Relaxed structures: P63/mmc K3Bi(0001) on F-43m SiC(111)B

1 cell of K3Bi(0001) on 4 of SiC(111)B, with [1-210] along [10-1]; the film is strained by +0.4% and +0.4% in the plane and +0.0% along its normal. The learned potential PET-MAD placed the film on the substrate, for up to three pairs of terminations. DFT then relaxed up to 6 Å on each side of the interface, with the rest of the substrate held and the rest of the film rigid, and the same atoms of each slab alone.

The interface (5 Bi, 36 C, 15 K and 36 Si atoms), relaxed in r2SCAN+rVV10:
92
Lattice="6.1523 0 0 -3.0762 5.3281 0 0 0 61.44" pbc="T T F"
Si 0.001 0.042 6.857
Si -1.5 2.639 6.857
Si 1.499 2.637 6.855
C 1.515 0.898 7.139
C 4.641 0.9 7.143
C 0.001 3.517 7.141
C 3.075 3.548 7.098
Si 1.546 0.883 9.022
Si 4.609 0.883 9.023
Si 0 3.559 9.022
Si 3.076 3.551 9.107
C 0.001 1.776 9.677
C 3.077 1.772 9.658
C -1.536 4.441 9.658
C 1.535 4.441 9.658
Si 0 1.776 11.556
Si 3.076 1.776 11.556
Si -1.538 4.44 11.556
Si 1.538 4.44 11.556
C 0 0 12.184
C 3.076 0 12.184
C -1.538 2.664 12.184
C 1.538 2.664 12.184
Si 0 0 14.068
Si 3.076 0 14.068
Si -1.538 2.664 14.068
Si 1.538 2.664 14.068
C 1.538 0.888 14.695
C 4.614 0.888 14.695
C 0 3.552 14.695
C 3.076 3.552 14.695
Si 1.538 0.888 16.579
Si 4.614 0.888 16.579
Si 0 3.552 16.579
Si 3.076 3.552 16.579
C 0 1.776 17.207
C 3.076 1.776 17.207
C -1.538 4.44 17.207
C 1.538 4.44 17.207
Si 0 1.776 19.091
Si 3.076 1.776 19.091
Si -1.538 4.44 19.091
Si 1.538 4.44 19.091
C 0 0 19.719
C 3.076 0 19.719
C -1.538 2.664 19.719
C 1.538 2.664 19.719
Si 0 0 21.602
Si 3.076 0 21.602
Si -1.538 2.664 21.602
Si 1.538 2.664 21.602
C 1.538 0.888 22.23
C 4.614 0.888 22.23
C 0 3.552 22.23
C 3.076 3.552 22.23
Si 1.538 0.888 24.104
Si 4.614 0.885 24.125
Si 0.002 3.554 24.125
Si 3.073 3.554 24.125
C 0.005 1.773 24.71
C 3.071 1.773 24.71
C -1.538 4.446 24.71
C 1.538 4.44 24.843
Si -0.065 1.813 26.581
Si 3.14 1.813 26.581
Si -1.538 4.366 26.581
Si 1.538 4.44 26.797
C -1.538 2.664 27.193
C 0.092 0.054 27.306
C 2.983 0.054 27.307
C 1.538 2.557 27.307
Si 1.538 0.888 28.352
K 1.548 4.443 29.688
K -1.534 2.658 29.996
Bi 1.54 0.884 31.11
K 1.515 4.425 32.913
K 1.508 0.874 34.635
K 4.584 2.65 36.45
Bi 1.508 4.426 36.45
K 1.508 0.874 38.266
K 1.508 4.426 40.065
Bi 1.508 0.874 41.881
K 4.584 2.65 41.881
K 1.508 4.426 43.696
K 1.508 0.874 45.495
K 4.584 2.65 47.311
Bi 1.508 4.426 47.311
K 1.508 0.874 49.126
K 1.507 4.423 50.925
K 4.585 2.659 52.733
Bi 1.506 0.884 52.807
K 1.508 4.434 54.57

The slab of F-43m SiC(111)B alone (36 C and 36 Si atoms), relaxed in r2SCAN+rVV10:
72
Lattice="6.1523 0 0 -3.0762 5.3281 0 0 0 34.56" pbc="T T F"
Si 0.001 0.042 6.618
Si -1.5 2.639 6.618
Si 1.499 2.637 6.616
C 1.515 0.898 6.9
C 4.641 0.9 6.904
C 0.001 3.517 6.902
C 3.075 3.548 6.859
Si 1.546 0.883 8.783
Si 4.609 0.883 8.784
Si 0 3.559 8.783
Si 3.076 3.551 8.868
C 0.001 1.776 9.438
C 3.077 1.772 9.419
C -1.536 4.441 9.419
C 1.535 4.441 9.419
Si 0 1.776 11.317
Si 3.076 1.776 11.317
Si -1.538 4.44 11.317
Si 1.538 4.44 11.317
C 0 0 11.945
C 3.076 0 11.945
C -1.538 2.664 11.945
C 1.538 2.664 11.945
Si 0 0 13.829
Si 3.076 0 13.829
Si -1.538 2.664 13.829
Si 1.538 2.664 13.829
C 1.538 0.888 14.456
C 4.614 0.888 14.456
C 0 3.552 14.456
C 3.076 3.552 14.456
Si 1.538 0.888 16.34
Si 4.614 0.888 16.34
Si 0 3.552 16.34
Si 3.076 3.552 16.34
C 0 1.776 16.968
C 3.076 1.776 16.968
C -1.538 4.44 16.968
C 1.538 4.44 16.968
Si 0 1.776 18.852
Si 3.076 1.776 18.852
Si -1.538 4.44 18.852
Si 1.538 4.44 18.852
C 0 0 19.48
C 3.076 0 19.48
C -1.538 2.664 19.48
C 1.538 2.664 19.48
Si 0 0 21.364
Si 3.076 0 21.364
Si -1.538 2.664 21.364
Si 1.538 2.664 21.364
C 1.538 0.888 21.991
C 4.614 0.888 21.991
C 0 3.552 21.991
C 3.076 3.552 21.991
Si 1.538 0.888 23.86
Si 4.614 0.874 23.888
Si 0.012 3.559 23.888
Si 3.064 3.559 23.888
C 0.009 1.771 24.461
C 3.067 1.771 24.462
C -1.538 4.45 24.461
C 1.538 4.44 24.627
Si -0.096 1.832 26.327
Si 3.172 1.832 26.327
Si -1.538 4.329 26.327
Si 1.538 4.44 26.65
C -1.538 2.664 26.948
C 0.089 0.052 27.03
C 2.987 0.051 27.03
C 1.538 2.561 27.03
Si 1.538 0.888 27.899

The strained slab of P63/mmc K3Bi(0001) alone (5 Bi and 15 K atoms), relaxed in r2SCAN+rVV10:
20
Lattice="6.1523 0 0 -3.0762 5.3281 0 0 0 38.4" pbc="T T F"
K 1.496 4.428 6.504
Bi 1.502 0.872 8.292
K 4.577 2.648 8.367
K 1.501 4.425 10.156
K 1.499 0.874 11.961
K 4.575 2.65 13.777
Bi 1.499 4.426 13.777
K 1.499 0.874 15.592
K 1.499 4.426 17.392
Bi 1.499 0.874 19.207
K 4.575 2.65 19.207
K 1.499 4.426 21.023
K 1.499 0.874 22.822
K 4.575 2.65 24.637
Bi 1.499 4.426 24.637
K 1.499 0.874 26.453
K 1.498 4.423 28.252
Bi 1.498 0.884 30.134
K 4.576 2.658 30.059
K 1.499 4.434 31.896

The interface (5 Bi, 36 C, 15 K and 36 Si atoms), relaxed in r2SCAN+rVV10:
92
Lattice="6.1523 0 0 -3.0762 5.3281 0 0 0 64" pbc="T T F"
C 3.077 1.777 7.401
Si 0.002 3.551 8.044
Si 1.597 0.923 8.292
Si 4.556 0.923 8.293
Si 3.076 3.485 8.291
C -1.524 4.432 8.746
C 1.525 4.432 8.749
C 0 1.791 8.751
C 3.077 1.776 9.106
Si 0 1.783 10.724
Si -1.533 4.436 10.722
Si 1.532 4.436 10.723
Si 3.076 1.774 10.882
C 6.152 0 11.329
C -1.523 2.673 11.376
C 1.521 2.672 11.375
C -0.001 5.307 11.376
Si 0 0 13.264
Si 3.076 0 13.264
Si -1.538 2.664 13.264
Si 1.538 2.664 13.264
C 1.538 0.888 13.891
C 4.614 0.888 13.891
C 0 3.552 13.891
C 3.076 3.552 13.891
Si 1.538 0.888 15.775
Si 4.614 0.888 15.775
Si 0 3.552 15.775
Si 3.076 3.552 15.775
C 0 1.776 16.403
C 3.076 1.776 16.403
C -1.538 4.44 16.403
C 1.538 4.44 16.403
Si 0 1.776 18.287
Si 3.076 1.776 18.287
Si -1.538 4.44 18.287
Si 1.538 4.44 18.287
C 0 0 18.915
C 3.076 0 18.915
C -1.538 2.664 18.915
C 1.538 2.664 18.915
Si 0 0 20.799
Si 3.076 0 20.799
Si -1.538 2.664 20.799
Si 1.538 2.664 20.799
C 1.538 0.888 21.426
C 4.614 0.888 21.426
C 0 3.552 21.426
C 3.076 3.552 21.426
Si 1.538 0.888 23.31
Si 4.614 0.888 23.31
Si 0 3.552 23.31
Si 3.076 3.552 23.31
C 0 1.779 23.928
C 3.076 1.776 23.933
C -1.536 4.439 23.929
C 1.536 4.439 23.929
Si 0 1.764 25.824
Si 3.077 1.776 25.825
Si -1.548 4.446 25.824
Si 1.548 4.446 25.824
C 0 0 26.428
C -1.525 2.671 26.443
C 1.525 2.671 26.445
C 0.001 5.314 26.443
Si 3.081 0.21 28.329
Si 1.722 2.558 28.332
Si 4.434 2.554 28.329
Si -3.073 5.326 28.346
C 1.511 0.868 28.963
C 4.65 0.867 28.97
C 3.08 3.585 28.964
K 3.076 1.776 31.281
K -3.07 5.324 31.525
Bi 0.005 3.549 33.171
K 3.07 1.784 34.798
K -0.006 3.564 36.696
K -0.006 0.012 38.511
Bi 3.071 1.788 38.511
K -0.006 3.564 40.327
K 3.071 1.788 42.126
K -0.006 0.012 43.942
Bi -0.006 3.564 43.942
K 3.071 1.788 45.757
K -0.006 3.564 47.556
K -0.006 0.012 49.372
Bi 3.071 1.788 49.372
K -0.006 3.564 51.187
K 3.07 1.785 52.986
K -0.005 0.021 54.794
Bi -0.007 3.574 54.868
K 3.071 1.796 56.631
